HgAlBSnO6 (R3)

This crystal was derived from HgB2SnO6 (R-3; itself a constructed crystal) by replacing 50% of the B by Al in an ordered pattern.

Structure relaxed by r2SCAN in the program VASP. Relaxed separately: the hybrid HSE06 (VASP) and PBEsol (VASP).

Computing times, on virtual CPUs of a shared Intel Xeon server
Method | k-points | One run
r2SCAN (VASP) | 7×7×7 | 3.3 min on 2 CPUs
PBEsol (VASP) | 7×7×7 | 3.2 min on 1 CPU
TPSS (VASP) | 7×7×7 | 4.7 min on 2 CPUs
SCAN+rVV10 (VASP) | 7×7×7 | 2.4 min on 4 CPUs
HSEsol (VASP) | 3×3×3 | 3.8 min on 8 CPUs
HSE06 (VASP) | 3×3×3 | 3.1 min on 16 CPUs
RPA@r2SCAN (VASP) | n/a | 74 min on 16 CPUs
One run is the wall time to compute the 10-atom cell from scratch, at fixed geometry with those k-points, plus any analysis of its bands, orbitals and charges, which differs between methods. Semilocal runs correct the energies, forces and stresses of HSEsol (VASP) and HSE06 (VASP) for a coarse k-mesh, and a single run's time leaves them out. The RPA's time for a cell covers about twenty starts of its program, on the primitive cell and several k-meshes, which count as one run.

Spin-orbit coupling is left out of the properties listed below, though the crystal holds Hg. The HSE06 k-mesh is coarse, which can put its gap about 0.05 eV off.

Property | r2SCAN | HSE06 | PBEsol
Band gap (eV) | 1.87 | 2.97 | 1.29
Formation energy (eV/atom) | −1.919 | −1.793 | −1.784
Volume per atom (Å³) | 11.90 | 11.93 | 11.86
Mean static permittivity | n/a | n/a | 26.8
Bulk modulus (GPa) | 110 | n/a | 75
Harmonic-mean electron mass (m_e) | 0.337 | 0.352 | 0.303

In r2SCAN the gap is indirect; the valence edge is mainly O p; the conduction edge is mainly Hg s and O s. Local-orbital LDA in the program SIESTA has no result, as it relaxes the crystal to another structure.

At 0 K, PBEsol finds no imaginary vibration at the zone centre, though the machine-learned potential SevenNet-l3i5 finds almost no stiffness against one strain. The RPA's numerical error is about 5 meV per atom in a crystal with a clear gap and 15 in one without, or at times three times that, so it doesn't resolve smaller differences. In RPA@r2SCAN (VASP), at the r2SCAN geometry, this crystal's formation energy from the elements is −1.930 eV/atom.

{"space_group": "R3 (No. 146, hexagonal axes)", "abc_angstrom": [5.12, 5.12, 15.72], "angles": [90, 90, 120], "sites": [["Al", "3a", 0, 0, 0.2465], ["B", "3a", 0, 0, 0.7578], ["O", "9b", 0.0235, 0.3394, 0.2418], ["O", "9b", 0.6223, 0.0406, 0.0888], ["Sn", "3a", 0, 0, 0.4991], ["Hg", "3a", 0, 0, 0.0049]]}

Al has 3 O at 1.68 Å; Sn has 6 O at 2.02 to 2.12 Å; Hg has 6 O at 2.36 to 2.43 Å.